Relaxed point defects in Ga4Sb2SnTe (I-4)

Each is one defect in a periodic cell, named by the atoms that it adds and removes. Nearby atoms may have rearranged, and its site needn't be the most stable one. Unless it was free, the lattice is the bulk crystal's, which may come from another functional.

Sb in place of one Sn atom (Ga64Sb33Sn15Te16, charge +1), relaxed in r2SCAN:
128
Lattice="0 -12.3772 -12.2805 -12.3772 0 -12.2805 12.3772 0 -12.2805" pbc="T T T"
Te 3.088 -12.374 -33.763
Ga -1.524 -10.754 -32.191
Ga -4.654 -10.892 -29.239
Ga 1.606 -10.861 -29.209
Ga -1.561 -7.662 -29.246
Sb -3.102 -12.349 -27.618
Te -6.195 -9.282 -27.621
Te -0.007 -9.287 -27.635
Ga -7.805 -10.863 -26.026
Ga -1.601 -10.847 -25.997
Ga 4.578 -10.84 -26.016
Ga -4.582 -7.71 -26.023
Ga 1.624 -7.708 -26.021
Ga -1.606 -4.665 -26.028
Sb -0.004 -6.189 -24.564
Sn -3.102 -9.275 -24.549
Sn 3.088 -9.285 -24.544
Ga -10.846 -10.785 -23.126
Ga -4.66 -10.78 -23.1
Ga 1.53 -10.774 -23.084
Ga 7.712 -10.764 -23.109
Ga -7.72 -7.79 -23.099
Ga -1.523 -7.795 -23.097
Ga 4.66 -7.788 -23.102
Ga -4.662 -4.59 -23.101
Ga 1.54 -4.587 -23.108
Ga -1.536 -1.598 -23.125
Te -3.095 -12.373 -21.481
Sb -12.356 -9.284 -21.505
Sb -6.188 -9.282 -21.498
Sb 0.001 -9.281 -21.486
Sb 6.179 -9.289 -21.494
Te -3.094 -6.192 -21.49
Te 3.095 -6.19 -21.485
Sb -0.021 -3.094 -21.506
Te -3.085 -0.004 -21.486
Ga -7.658 -10.812 -19.881
Ga -1.479 -10.807 -19.881
Ga 4.693 -10.803 -19.883
Ga -4.703 -7.764 -19.882
Ga 1.494 -7.766 -19.884
Ga 7.664 -7.756 -19.898
Ga -10.897 -7.739 -19.885
Ga -7.674 -4.612 -19.883
Ga -1.48 -4.637 -19.884
Ga 4.71 -4.614 -19.895
Ga -4.718 -1.563 -19.882
Ga 1.518 -1.617 -19.91
Sn -6.169 -12.373 -18.416
Sb -9.281 -9.28 -18.442
Sb -3.091 -9.285 -18.43
Sb 3.09 -9.288 -18.417
Sb 9.265 -9.273 -18.394
Sn -6.191 -6.189 -18.424
Sn 0 -6.206 -18.419
Sn 6.185 -6.187 -18.409
Sb -3.102 -3.102 -18.442
Sb 3.104 -3.102 -18.392
Sb -0.007 -0.001 -18.424
Ga -4.614 -10.878 -16.959
Ga 1.561 -10.891 -16.96
Ga -7.756 -7.678 -16.951
Ga -1.568 -7.689 -16.963
Ga 4.615 -7.683 -16.962
Ga -10.813 -4.689 -16.962
Ga 1.554 -4.713 -16.96
Ga 7.756 -4.695 -16.962
Ga -7.764 -1.503 -16.962
Ga 4.649 -1.484 -16.959
Ga -4.627 -4.705 -16.947
Ga -1.619 -1.52 -16.924
Sb -3.091 -12.376 -15.358
Te -6.187 -9.288 -15.352
Te 0.004 -9.283 -15.354
Sb -9.286 -6.18 -15.358
Sb -3.091 -6.199 -15.355
Sb 9.28 -6.188 -15.351
Te 12.373 -3.096 -15.354
Sb 3.097 -6.187 -15.348
Te -6.188 -3.092 -15.349
Te 0.004 -3.088 -15.348
Te 6.197 -3.094 -15.342
Sb 3.1 -0.024 -15.34
Ga -1.608 -10.849 -13.755
Ga -10.768 -1.528 -13.758
Ga -4.583 -7.713 -13.743
Ga 1.606 -7.712 -13.747
Ga -7.794 -4.667 -13.744
Ga -1.626 -4.669 -13.738
Ga 4.581 -4.662 -13.742
Ga -4.58 -1.534 -13.733
Ga 1.6 -1.524 -13.717
Ga 7.805 -1.514 -13.745
Sn -3.093 -9.287 -12.287
Sn 3.099 -9.278 -12.282
Sb -6.19 -6.191 -12.285
Sb 0.002 -6.189 -12.283
Sb 6.186 -6.189 -12.282
Sn -9.287 -3.093 -12.289
Sn -3.093 -3.093 -12.263
Sn 3.098 -3.099 -12.27
Sn 9.274 -3.102 -12.283
Sb -6.194 0 -12.28
Sb -0.004 0 -12.256
Sb 6.186 -0.005 -12.285
Ga -1.541 -7.793 -10.827
Ga -4.664 -4.593 -10.822
Ga 1.521 -4.582 -10.82
Ga -7.719 -1.62 -10.822
Ga -1.536 -1.605 -10.803
Ga 4.657 -1.6 -10.816
Te -3.09 -6.188 -9.207
Te 3.095 -6.185 -9.21
Sb -6.176 -3.09 -9.212
Sb 0.001 -3.096 -9.208
Sb 6.19 -3.095 -9.216
Te 3.095 -0.005 -9.2
Ga -1.493 -4.609 -7.604
Ga -4.693 -1.571 -7.601
Ga 1.478 -1.569 -7.601
Sn -0.003 -6.171 -6.14
Sb -3.094 -3.092 -6.137
Sb 3.088 -3.095 -6.15
Sn -0.002 0 -6.135
Sn 6.167 -0.004 -6.137
Ga -1.566 -1.489 -4.682
Sb 3.093 -0.003 -3.08
Sb -0.001 -0.003 -0.021

Te in place of one Sb atom (Ga64Sb31Sn16Te17, charge +1), relaxed in r2SCAN:
128
Lattice="0 -12.3772 -12.2805 -12.3772 0 -12.2805 12.3772 0 -12.2805" pbc="T T T"
Te -3.1 -12.366 -33.75
Ga -1.482 -10.811 -32.13
Sb 3.095 -9.285 -30.69
Ga -4.623 -10.891 -29.233
Ga 1.57 -10.882 -29.223
Ga -1.557 -7.69 -29.241
Sb -3.089 -12.373 -27.626
Te 0.007 -9.28 -27.62
Te 6.188 -9.289 -27.622
Ga -7.775 -10.865 -26.029
Ga -1.603 -10.851 -26.021
Ga 4.571 -10.852 -26.023
Ga -4.574 -7.716 -26.025
Ga 1.618 -7.713 -26.022
Ga -1.597 -4.683 -26.027
Sn -3.091 -9.284 -24.561
Sn 3.09 -9.287 -24.551
Sb -0.001 -6.204 -24.562
Sn 9.261 -9.264 -24.513
Sb 6.186 -6.192 -24.545
Sn 3.112 -3.115 -24.514
Ga -4.654 -10.771 -23.105
Ga 1.526 -10.781 -23.102
Ga 7.692 -10.791 -23.098
Ga -7.716 -7.788 -23.093
Ga -1.532 -7.8 -23.099
Ga 4.652 -7.799 -23.094
Ga -4.662 -4.593 -23.096
Ga 1.519 -4.61 -23.096
Ga -10.788 -10.705 -23.039
Ga -1.589 -1.672 -23.033
Sb -6.186 -9.287 -21.5
Sb 0.005 -9.285 -21.499
Sb 6.185 -9.288 -21.483
Sb 12.36 -9.272 -21.466
Te -3.09 -6.193 -21.493
Te 3.098 -6.189 -21.479
Te 9.284 -6.193 -21.475
Sb 0.023 -3.108 -21.466
Te 3.103 -0.009 -21.473
Ga -7.666 -10.792 -19.872
Ga -1.487 -10.802 -19.898
Ga 4.692 -10.813 -19.883
Ga -10.874 -7.752 -19.87
Ga -4.71 -7.755 -19.888
Ga 1.483 -7.763 -19.886
Ga 7.669 -7.762 -19.878
Ga -7.665 -4.622 -19.888
Ga -1.502 -4.623 -19.871
Ga 4.71 -4.615 -19.881
Ga -4.71 -1.586 -19.87
Ga 1.487 -1.564 -19.85
Sn 6.187 -12.371 -18.416
Sb -3.095 -9.283 -18.437
Sb 3.093 -9.281 -18.423
Sb 9.274 -9.283 -18.413
Sn -6.19 -6.19 -18.416
Sn 0.005 -6.188 -18.418
Sn 6.187 -6.189 -18.413
Sn 12.372 -6.187 -18.417
Sb -3.098 -3.098 -18.405
Sb 3.099 -3.103 -18.415
Sb 9.28 -3.102 -18.424
Sn 0.001 0 -18.386
Sn 6.19 -0.005 -18.416
Ga -4.629 -10.871 -16.971
Ga 1.556 -10.891 -16.986
Ga -7.75 -7.678 -16.957
Ga -1.579 -7.676 -16.973
Ga 4.62 -7.68 -16.961
Ga -10.799 -4.702 -16.969
Ga -4.63 -4.706 -16.953
Ga 1.556 -4.692 -16.955
Ga 7.754 -4.701 -16.958
Ga -7.75 -1.51 -16.974
Ga 4.62 -1.489 -16.959
Ga -1.57 -1.498 -16.946
Sb 3.106 -12.361 -15.376
Te 0.006 -9.281 -15.359
Sb 3.094 -6.186 -15.357
Sb 9.288 -6.194 -15.359
Te 6.192 -3.093 -15.351
Te 6.188 -9.283 -15.349
Sb -9.28 -6.188 -15.348
Sb -3.09 -6.19 -15.347
Te -6.184 -3.09 -15.342
Te -0.001 -3.097 -15.338
Sb 3.095 -0.005 -15.345
Ga -1.686 -10.788 -13.8
Ga -10.694 -1.582 -13.794
Ga -4.587 -7.709 -13.748
Ga 1.598 -7.693 -13.745
Ga -7.79 -4.667 -13.747
Ga -1.614 -4.662 -13.74
Ga 4.577 -4.659 -13.745
Ga -4.567 -1.525 -13.744
Ga 1.605 -1.524 -13.74
Ga 7.778 -1.512 -13.748
Sn 3.113 -9.268 -12.317
Sb -0.004 -6.18 -12.28
Sb 6.188 -6.19 -12.292
Sn -3.093 -3.093 -12.27
Sn 3.089 -3.094 -12.281
Sn 9.266 -3.109 -12.315
Sb -6.173 -0.003 -12.285
Sb -0.001 -0.002 -12.283
Sb 6.169 -0.007 -12.283
Ga -1.523 -7.774 -10.811
Ga -4.654 -4.585 -10.814
Ga 1.53 -4.582 -10.823
Ga -7.696 -1.594 -10.815
Ga -1.529 -1.599 -10.821
Ga 4.65 -1.612 -10.818
Te 3.094 -6.187 -9.212
Sb -6.179 -3.091 -9.204
Sb -0.002 -3.095 -9.221
Sb 6.19 -3.093 -9.218
Te -3.093 0.001 -9.214
Te 3.094 -0.003 -9.214
Ga -1.481 -4.613 -7.606
Ga -4.692 -1.563 -7.602
Ga 1.487 -1.576 -7.619
Sb 3.093 -3.097 -6.159
Sn -0.002 -0.001 -6.164
Ga -1.56 -1.492 -4.709
Te -0.004 -3.095 -3.079
Sb -3.102 -0.019 -3.097
Te -0.002 0.001 -0.012

Sb in place of one Te atom (Ga64Sb33Sn16Te15, charge -1), relaxed in r2SCAN:
128
Lattice="0 -12.3772 -12.2805 -12.3772 0 -12.2805 12.3772 0 -12.2805" pbc="T T T"
Sb 0.001 -9.28 -33.757
Ga -1.481 -10.81 -32.142
Sn 0.032 -12.364 -30.683
Sb 3.086 -9.297 -30.698
Ga -4.614 -10.881 -29.249
Ga 1.513 -10.822 -29.185
Ga -1.515 -7.744 -29.178
Sb -3.089 -12.365 -27.622
Sb 3.079 -12.368 -27.647
Sb -0.001 -9.285 -27.622
Te 6.185 -9.284 -27.631
Sb -3.082 -6.197 -27.644
Sb 3.087 -6.198 -27.618
Te -0.002 -3.097 -27.625
Ga -1.547 -10.805 -26.088
Ga 1.544 -7.761 -26.091
Ga -7.8 -10.851 -26.025
Ga 4.555 -10.848 -26.021
Ga -4.555 -7.717 -26.016
Ga -1.609 -4.681 -26.015
Sb -0.022 -12.367 -24.565
Sb 6.181 -12.37 -24.568
Sn -3.077 -9.32 -24.57
Sn 9.281 -9.279 -24.556
Sn 3.076 -9.246 -24.575
Sb -6.184 -6.194 -24.568
Sb 0.02 -6.199 -24.566
Sn -3.092 -3.095 -24.561
Ga -10.855 -10.768 -23.096
Ga -4.665 -10.765 -23.104
Ga 1.534 -10.771 -23.125
Ga 7.712 -10.773 -23.105
Ga -7.719 -7.787 -23.102
Ga -1.529 -7.798 -23.121
Ga 4.655 -7.798 -23.105
Ga -4.658 -4.588 -23.105
Ga 1.52 -4.583 -23.108
Ga -1.533 -1.601 -23.101
Te 9.283 -12.373 -21.488
Sb -6.194 -9.282 -21.492
Sb 0.004 -9.284 -21.5
Sb 6.185 -9.282 -21.494
Te -3.094 -6.195 -21.494
Te 3.094 -6.185 -21.492
Te 9.282 -6.191 -21.488
Sb -0.003 -3.096 -21.494
Ga -7.678 -10.8 -19.88
Ga -1.48 -10.805 -19.887
Ga 4.7 -10.809 -19.888
Ga -4.708 -7.757 -19.886
Ga 1.483 -7.758 -19.886
Ga 7.673 -7.768 -19.882
Ga -10.894 -7.748 -19.86
Ga -7.671 -4.615 -19.885
Ga -1.489 -4.62 -19.885
Ga 4.705 -4.619 -19.88
Ga -4.703 -1.568 -19.884
Ga 1.475 -1.569 -19.885
Sn 6.188 -12.372 -18.417
Sb -3.095 -9.283 -18.428
Sb 3.093 -9.281 -18.424
Sb 9.29 -9.266 -18.416
Sn -6.193 -6.192 -18.415
Sn 0 -6.188 -18.416
Sn 6.193 -6.188 -18.415
Sn 12.341 -6.201 -18.396
Sb -3.092 -3.09 -18.423
Sb 3.094 -3.09 -18.426
Sb 9.28 -3.098 -18.419
Sn 6.182 0 -18.414
Ga -4.625 -10.884 -16.963
Ga 1.567 -10.889 -16.963
Ga -7.771 -7.68 -16.965
Ga -1.566 -7.684 -16.966
Ga 4.621 -7.676 -16.961
Ga -10.817 -4.716 -16.96
Ga -4.621 -4.7 -16.966
Ga 1.565 -4.693 -16.962
Ga -7.756 -1.496 -16.971
Ga -1.565 -1.471 -16.969
Ga 4.615 -1.487 -16.951
Ga 7.758 -4.702 -16.948
Sb -3.094 -12.373 -15.35
Sb -3.094 -6.193 -15.355
Te -6.187 -3.095 -15.355
Te -0.004 -3.092 -15.35
Te 0.003 -9.283 -15.35
Te 6.191 -9.28 -15.348
Sb 3.095 -6.182 -15.35
Te 6.19 -3.092 -15.347
Ga -7.802 -4.666 -13.753
Ga -4.573 -1.518 -13.753
Ga -1.609 -10.848 -13.742
Ga -4.583 -7.713 -13.746
Ga 1.61 -7.707 -13.741
Ga -1.613 -4.663 -13.745
Ga 4.582 -4.659 -13.737
Ga -10.769 -1.524 -13.744
Ga 1.602 -1.506 -13.74
Ga 7.798 -1.518 -13.738
Sb -0.001 -12.374 -12.282
Sn 3.09 -9.282 -12.275
Sb -6.193 -6.186 -12.284
Sb -0.004 -6.187 -12.283
Sn -9.281 -3.094 -12.277
Sn -3.097 -3.09 -12.276
Sn 3.086 -3.089 -12.281
Sb -6.187 0 -12.287
Ga -1.524 -7.797 -10.818
Ga -4.658 -4.588 -10.824
Ga 1.526 -4.583 -10.821
Ga -7.713 -1.602 -10.824
Ga -1.524 -1.6 -10.822
Ga 4.661 -1.605 -10.826
Te 3.094 -6.186 -9.207
Sb -6.184 -3.093 -9.21
Sb -0.005 -3.093 -9.21
Sb 6.192 -3.094 -9.215
Te -9.283 -0.002 -9.211
Te -3.096 0.001 -9.209
Te 3.093 -0.001 -9.215
Ga -1.48 -4.62 -7.599
Ga -4.701 -1.566 -7.596
Ga 1.484 -1.57 -7.605
Sb 3.086 -3.101 -6.142
Sn -0.004 -0.002 -6.134
Ga -1.57 -1.493 -4.676
Sb 3.096 -0.002 -3.074
